Relaxed surfaces of GeGa4N5 (I-4)

Miller indices refer to the conventional cell with roughly a = 7.2 Å, c = 4.5 Å. A slab's termination, or an adsorbate's site, needn't be the most stable one. Unless it was free, the lattice is the bulk crystal's, which may come from another functional.

A (120) slab (28 Ga, 7 Ge and 35 N atoms), relaxed in r2SCAN+rVV10:
70
Lattice="4.5221 0 0 0 15.9792 0 0 0 23.6062" pbc="T T F"
Ge 2.197 8.006 6.669
Ga 2.305 14.351 6.719
N 3.347 3.218 7.065
N 3.29 6.479 7.14
N 3.274 9.531 7.132
N 3.347 15.954 7.053
Ga 2.515 1.58 7.21
N 3.399 12.783 7.18
Ga 2.486 4.849 7.253
Ga 2.49 11.172 7.257
Ga 0.017 6.466 8.528
Ga 4.52 15.921 8.509
Ga 0.015 3.205 8.559
N 1.092 4.803 8.637
Ga 4.504 9.541 8.551
Ge 0.008 12.811 8.585
N 1.14 1.589 8.685
N 1.112 8.009 8.657
N 1.071 11.232 8.669
N 1.06 14.334 8.681
N 3.337 0.053 10.226
Ge 2.253 1.594 10.21
N 3.335 3.152 10.225
Ga 2.229 4.812 10.211
Ga 2.257 7.999 10.15
N 3.373 9.594 10.25
Ga 2.271 11.182 10.217
N 3.426 12.784 10.218
Ga 2.244 14.372 10.183
N 3.407 6.382 10.278
N 1.149 1.608 11.747
Ga 4.491 3.207 11.811
N 1.068 4.845 11.794
Ge 4.488 6.392 11.803
N 1.068 7.938 11.812
Ga 4.491 9.576 11.795
Ga 0 12.802 11.821
N 1.134 14.381 11.803
Ga 0 15.961 11.785
N 1.149 11.175 11.859
N 3.407 6.401 13.328
N 3.426 -0.001 13.388
Ga 2.271 1.602 13.389
N 3.373 3.189 13.356
Ga 2.229 7.971 13.395
N 3.335 9.631 13.382
Ge 2.253 11.189 13.396
N 3.337 12.73 13.38
Ga 2.244 14.391 13.424
Ga 2.257 4.784 13.456
N 1.071 1.551 14.937
N 1.112 4.774 14.949
N 1.14 11.195 14.921
N 1.06 14.429 14.925
N 1.092 7.98 14.969
Ga 0.015 9.579 15.047
Ge 0.008 15.952 15.021
Ga 4.504 3.242 15.056
Ga 0.017 6.318 15.078
Ga 4.52 12.842 15.098
Ga 2.49 1.611 16.35
N 3.399 0.001 16.426
Ga 2.486 7.934 16.353
Ga 2.515 11.204 16.396
N 3.274 3.252 16.474
N 3.29 6.304 16.466
N 3.347 9.566 16.541
N 3.347 12.808 16.553
Ge 2.197 4.777 16.937
Ga 2.305 14.412 16.887

A (312) slab (28 Ga, 7 Ge and 35 N atoms), relaxed in r2SCAN+rVV10 with the first 30 atoms held:
70
Lattice="5.5359 0 0 1.8419 13.0493 0 0 0 23.6171" pbc="T T F"
N 3.691 0.651 10.212
Ga 3.695 2.597 10.214
N 1.826 3.244 10.167
Ga 1.846 5.223 10.2
Ga 5.542 7.836 10.219
N 3.689 8.532 10.217
Ge 3.689 10.438 10.212
N 1.89 11.069 10.209
Ga 7.366 13.048 10.214
N 5.508 5.858 10.254
Ga 2.77 0.004 11.798
Ga 0.93 2.617 11.817
N 4.613 3.313 11.815
Ge 4.612 5.219 11.81
N 2.814 5.85 11.807
Ga 2.754 7.829 11.812
N 6.457 8.481 11.81
Ga 6.46 10.427 11.813
N 4.591 11.074 11.765
N 0.896 0.639 11.852
Ge 0 0 13.408
N 3.737 0.631 13.405
Ga 3.677 2.61 13.41
N 1.844 3.262 13.408
Ga 1.848 5.208 13.411
N 5.515 5.855 13.363
Ga 5.535 7.834 13.396
Ga 3.695 10.447 13.416
N 1.842 11.144 13.414
N 3.661 8.469 13.45
Ge 5.595 7.856 6.679
Ga 3.657 2.597 6.832
N 3.671 0.671 7.035
N 5.556 5.984 7.116
N 3.814 8.46 7.109
N 1.885 11.136 7.099
N 1.838 3.245 7.158
Ga 1.615 5.092 7.221
Ga 3.488 10.246 7.203
Ga 7.157 12.948 7.217
Ga 2.757 0.033 8.541
Ga 4.582 5.211 8.511
Ga 2.745 7.805 8.512
Ga 6.428 10.354 8.539
N 0.921 0.722 8.65
Ge 0.891 2.622 8.568
N 2.768 5.865 8.631
N 4.668 3.251 8.677
N 6.478 8.464 8.672
N 4.592 11.092 8.697
N 0.897 0.641 14.919
N 4.612 3.266 14.948
N 6.52 8.481 14.931
N 2.757 5.926 14.979
Ge 2.734 7.809 15.046
N 4.639 11.101 14.985
Ga 2.746 0.013 15.092
Ga 0.889 2.627 15.058
Ga 4.582 5.184 15.1
Ga 6.448 10.405 15.13
Ga 1.605 5.043 16.428
Ga 3.564 10.305 16.447
Ga 7.13 12.942 16.419
N 3.68 0.758 16.528
N 1.954 3.246 16.479
N 5.561 5.949 16.516
N 3.655 8.445 16.463
N 1.914 11.142 16.585
Ga 5.481 7.835 16.732
Ge 3.737 2.673 16.913

A (130) slab (20 Ga, 5 Ge and 25 N atoms), relaxed in r2SCAN+rVV10 with the first 19 atoms held:
50
Lattice="4.5221 0 0 2.261 11.299 0 0 0 24.9645" pbc="T T F"
N 1.164 4.743 10.39
Ga 4.529 6.337 10.583
N 5.653 7.909 10.802
Ga 4.529 9.482 11.022
N 5.686 11.076 11.215
Ga 2.255 1.35 11.49
N 3.358 2.977 11.709
Ge 2.261 4.52 11.932
N 3.358 6.062 12.155
Ga 2.255 7.689 12.375
N 3.425 9.262 12.65
Ga 2.268 10.856 12.842
N 1.131 1.13 13.062
Ga 4.529 2.703 13.282
N 1.164 4.297 13.475
Ga 4.516 5.869 13.749
N 5.619 7.497 13.969
Ge 4.522 9.039 14.192
N 5.619 10.582 14.415
Ge 4.504 6.79 7.075
Ga 5.013 3.472 7.332
N 1.076 5.225 7.337
N 5.565 8.309 7.719
Ga 4.738 9.889 8.072
N 3.32 0.265 8.234
Ga 2.234 1.87 8.226
N 3.442 3.384 8.569
Ga 2.38 5.049 8.662
N 3.426 6.582 9.058
Ga 2.258 8.083 9.13
N 3.314 9.794 9.471
Ge 4.502 0.053 9.625
N 1.073 1.552 9.962
Ga 4.527 3.186 10.13
Ga 2.254 0.911 14.654
N 3.435 2.442 14.837
Ga 2.301 3.993 15.161
N 3.356 5.629 15.299
Ga 2.28 7.217 15.631
N 3.405 8.821 15.692
Ga 2.288 10.396 16.108
N 1.109 0.719 16.201
N 1.015 3.802 16.508
Ge 4.531 2.285 16.573
Ga 4.711 5.431 16.712
N 5.622 6.987 17.099
Ga 4.658 8.577 17.305
N 5.585 10.158 17.533
Ga 2.553 0.559 17.603
N 3.462 2.072 17.943

A (231) slab (24 Ga, 6 Ge and 30 N atoms), relaxed in r2SCAN+rVV10 with the first 22 atoms held:
60
Lattice="5.5359 0 0 -0.9185 11.49 0 0 0 24.7273" pbc="T T F"
N 4.633 1.657 10.496
Ga 1.848 9.923 10.601
N 1.798 0.141 10.845
Ga 4.629 8.379 10.956
N 3.722 10.12 11.207
Ga 1.841 6.829 11.325
N 0.926 8.525 11.592
Ga 4.612 5.264 11.671
Ge 1.847 3.707 12.046
N 3.694 6.986 12.004
N 0.945 5.365 12.311
Ga 4.613 2.14 12.416
N 3.645 3.848 12.661
Ga 1.859 0.596 12.771
N 0.951 2.337 13.022
Ga 3.688 10.536 13.141
N 3.691 0.742 13.407
Ga 0.923 8.971 13.486
N 0.005 10.693 13.819
Ge 3.694 7.414 13.861
N 2.791 9.072 14.127
Ga 0.924 5.847 14.231
Ga 3.699 2.789 7.246
N 2.745 4.285 7.234
Ga 0.906 1.01 7.598
N -0.036 2.559 7.617
Ga 0 9.265 7.687
N 2.775 1.067 7.917
Ga 2.771 10.893 7.995
Ge 2.783 7.708 8.075
N 4.62 11.039 8.48
N 1.872 9.43 8.719
Ga 2.77 4.722 8.998
Ga 0.008 6.307 9.035
N 4.57 7.913 9.049
Ga 0.053 3.15 9.429
N 1.863 6.408 9.419
N 4.638 4.808 9.787
Ga 2.777 1.58 9.886
N 1.867 3.273 10.205
Ge 4.617 11.488 10.294
N -0.054 7.511 14.317
Ga 3.684 4.343 14.607
N 2.784 6.037 14.715
Ga 0.925 2.707 15.079
N -0.003 4.413 15.151
Ga 3.71 1.147 15.435
N 2.794 2.909 15.59
N 0.023 1.257 15.81
Ge 0.005 11.143 15.796
N 1.777 11.257 16.171
Ga 2.754 9.633 16.251
N 4.617 9.775 16.529
Ga 0.006 8.158 16.716
N 1.835 8.171 16.942
Ga 0.099 5.14 17.01
Ga 2.784 6.611 17.015
N 4.618 6.624 17.305
Ge 3.117 3.69 17.383
N 1.869 4.973 17.535
